Crystal record: CaAl2As2 (P63/mmc)

CaAl2As2 was derived from CaGa2As2 (P63/mmc; itself a constructed crystal) by replacing Ga by Al.

How was it computed?
The geometry is from r2SCAN (VASP, 450 eV cutoff) under symmetry constraints. Single-point runs followed with the hybrid HSE06 (VASP). Values from PBEsol (GPAW) follow a separate relaxation.

Computing times, on virtual CPUs of a shared Intel Xeon server
Method | k-points | One run
r2SCAN (VASP) | 9×9×2 | not given
r2SCAN (GPAW) | 9×9×2 | 8.2 min on 4 CPUs
PBEsol (GPAW) | 9×9×2 | 3.6 min on 2 CPUs
LAK (VASP) | 9×9×2 | not given
revM06 (VASP) | 5×5×1 | not given
HSE06 (VASP) | 8×8×2 | not given
One run is the wall time to compute the 10-atom cell from scratch, at fixed geometry with those k-points, plus any analysis of its bands, orbitals and charges, which differs between methods. HSE06 (VASP) takes its exact exchange from every second k-point along each axis.

Where are the atoms?
The crystal is hexagonal (P63/mmc). Its primitive cell in extended XYZ format, in Å:
10
Lattice="3.9661 0 0 -1.9831 3.4348 0 0 0 17.0725" pbc="T T T"
Ca 0 0 0
Ca 0 0 8.536
Al 0 2.29 2.98
Al 1.983 1.145 14.093
Al 1.983 1.145 11.516
Al 0 2.29 5.557
As 0 2.29 10.474
As 1.983 1.145 6.599
As 1.983 1.145 1.938
As 0 2.29 15.135

What does the calculation predict?
Band gap (eV): r2SCAN gives 0.54, HSE06 gives 0.84, PBEsol gives 0.20
Formation energy (eV/atom): r2SCAN gives −0.830, PBEsol gives −0.655
Volume per atom (Å³): r2SCAN gives 23.26, PBEsol gives 23.00
Harmonic-mean electron mass (m_e): r2SCAN gives 0.339
Harmonic-mean hole mass (m_e): r2SCAN gives 0.20

In r2SCAN the gap is indirect; the valence edge is mainly As p. revM06 typically makes a semiconductor's gap 1.3 eV too wide. The hybrid revM06 in the program VASP disagrees on the band gap, giving 2.04 eV. AK13 in the program VASP disagrees on the band gap, giving 1.27 eV.

What is known of its stability?
At 0 K, the machine-learned potential PET-MAD-S 1.6 finds no imaginary vibration in a supercell of 40 atoms.